Relaxed surfaces of TlPO3 (P212121)

Miller indices refer to the conventional cell with roughly a = 7.6 Å, b = 7.6 Å, c = 22.3 Å. A slab's termination, or an adsorbate's site, needn't be the most stable one. Unless it was free, the lattice is the bulk crystal's, which may come from another functional.

A (001) slab (48 O, 16 P and 16 Tl atoms), relaxed in r2SCAN:
80
Lattice="7.6268 0 0 0 7.6232 0 0 0 36.1588" pbc="T T F"
Tl 7.61 1.924 7.175
O 1.576 3.888 7.926
O 6.08 0.021 8.084
Tl 3.848 2.145 8.099
O 1.665 6.14 8.994
O 1.549 0.993 9.067
O 6.183 5.369 9.102
O 6.276 2.892 9.238
P 1.779 4.55 9.239
P 6.045 6.954 9.394
P 1.325 7.406 9.915
P 6.575 4.122 10.028
O 3.022 4.222 10.002
O 0.541 4.291 10.244
O 4.908 7.207 10.328
O 7.39 7.224 10.253
O 2 7.335 11.246
O 6.012 4.245 11.408
Tl 3.909 1.71 11.676
Tl 3.815 5.567 12.148
Tl 7.614 1.73 12.76
Tl 7.578 5.515 13.386
O 5.437 0.368 13.56
O 1.887 3.385 13.61
O 3.274 0.38 14.721
O 6.592 3.328 14.734
O 4.11 3.381 14.663
P 4.872 0.216 14.934
P 2.527 3.559 14.948
O 0.794 0.42 14.961
P 5.395 3.066 15.579
P 2.046 0.723 15.704
O 2.257 4.799 15.724
O 5.181 6.617 15.722
O 5.227 1.479 15.863
O 2.222 2.319 15.925
O 5.293 3.697 16.926
O 2.246 0.144 17.066
Tl 7.451 5.836 17.127
Tl 3.679 5.626 17.808
Tl 7.492 1.997 18.351
Tl 3.637 1.787 19.032
O 6.059 7.48 19.093
O 1.479 3.926 19.233
O 6.035 5.305 20.234
O 1.413 6.144 20.296
O 1.367 1.006 20.437
O 6.07 2.825 20.435
P 5.86 6.9 20.455
P 1.582 4.557 20.58
P 6.34 4.064 21.211
O 4.607 7.203 21.197
P 1.058 7.408 21.224
O 2.779 4.295 21.425
O 7.087 7.243 21.438
O 0.297 4.242 21.496
O 5.7 4.238 22.549
O 1.624 7.256 22.599
Tl 3.764 2.108 22.773
Tl 3.801 5.893 23.399
Tl 0.002 2.057 24.011
Tl 0.095 5.913 24.483
O 2.198 3.378 24.751
O 5.814 0.288 24.913
O 1.095 0.416 25.831
O 3.576 0.399 25.905
O 4.354 3.332 25.915
P 2.762 3.501 26.131
P 5.139 0.217 26.244
O 6.836 3.401 26.157
P 2.231 0.669 26.765
P 5.592 3.073 26.92
O 2.463 4.731 26.921
O 2.37 2.254 27.057
O 5.362 6.63 27.092
O 5.478 1.483 27.165
Tl 0.035 5.478 28.06
O 2.266 7.602 28.075
O 5.389 3.735 28.232
Tl 3.797 5.699 28.984
